Relaxed crystal structures

Cs2WO4 (R3m), relaxed in r2SCAN:
{"group": "R3m", "cell": {"a": 6.45, "c": 17.432}, "sites": [["Cs", "3a", 0, 0, 0.309], ["Cs", "3a", 0, 0, 0.8012], ["W", "3a", 0, 0, 0.0443], ["O", "3a", 0, 0, 0.1467], ["O", "9b", 0.85, 0.15, 1.0102]]}

Cs2WO4 (C2), relaxed in r2SCAN:
{"group": "C2", "cell": {"a": 10.91, "b": 6.912, "c": 6.73, "beta": 120.52}, "sites": [["Cs", "4c", 0.2443, 0, 0.7262], ["W", "2a", 0, 0.9839, 0], ["O", "4c", 0.0523, 0.8362, 0.2474], ["O", "4c", 0.1449, 0.1327, 0.043]]}

BeTeO4 (C2221), relaxed in r2SCAN:
{"group": "C222_1", "cell": {"a": 6.887, "b": 6.927, "c": 7.024}, "sites": [["Te", "4b", 0, 0.1776, 0.25], ["Be", "4a", 0.3257, 0, 0], ["O", "8c", 0.2031, 0.0192, 0.197], ["O", "8c", 0.4589, 0.1911, 0.9699]]}

Cs2W2O7 (P-3m1), relaxed in r2SCAN:
{"group": "P-3m1", "cell": {"a": 6.508, "c": 8.048}, "sites": [["Cs", "2d", "1/3", "2/3", 0.4121], ["W", "2c", 0, 0, 0.2348], ["O", "1a", 0, 0, 0], ["O", "6i", 0.8545, 0.1455, 0.3105]]}

Cs4WO5 (C2), relaxed in r2SCAN:
{"group": "C2", "cell": {"a": 11.986, "b": 6.253, "c": 8.303, "beta": 130.48}, "sites": [["Cs", "4c", 0.112, 0, 0.8225], ["Cs", "4c", 0.1955, 0.5293, 0.5952], ["W", "2a", 0, 0.4814, 0], ["O", "2a", 0, 0.1895, 0], ["O", "4c", 0.0705, 0.4839, 0.8474], ["O", "4c", 0.1708, 0.6152, 0.2265]]}

Rb4WO5 (C2), relaxed in r2SCAN:
{"group": "C2", "cell": {"a": 11.547, "b": 5.918, "c": 7.958, "beta": 131.2}, "sites": [["Rb", "4c", 0.1112, 0, 0.8188], ["Rb", "4c", 0.1972, 0.5291, 0.6031], ["W", "2a", 0, 0.4757, 0], ["O", "2a", 0, 0.1694, 0], ["O", "4c", 0.0722, 0.4919, 0.8407], ["O", "4c", 0.1852, 0.6018, 0.2468]]}

Li2WO4 (I-42m), relaxed in r2SCAN:
{"group": "I-42m", "cell": {"a": 4.693, "c": 8.489}, "sites": [["Li", "4d", 0, 0.5, 0.25], ["W", "2a", 0, 0, 0], ["O", "8i", 0.2155, 0.2155, 0.1249]]}

Rb4WO5 (Cm), relaxed in r2SCAN:
{"group": "Cm", "cell": {"a": 13.317, "b": 6.488, "c": 7.288, "beta": 134.73}, "sites": [["W", "2a", 0, 0, 0], ["O", "2a", 0.9259, 0, 0.6778], ["O", "4b", 0.1469, 0.1958, 0.1683], ["O", "4b", 0.8987, 0.2032, 1.0026], ["Rb", "2a", 0.3809, 0, 0.6623], ["Rb", "2a", 0.6213, 0, 0.3886], ["Rb", "2a", 0.7975, 0, 0.1839], ["Rb", "2a", 0.2153, 0, 0.9034]]}
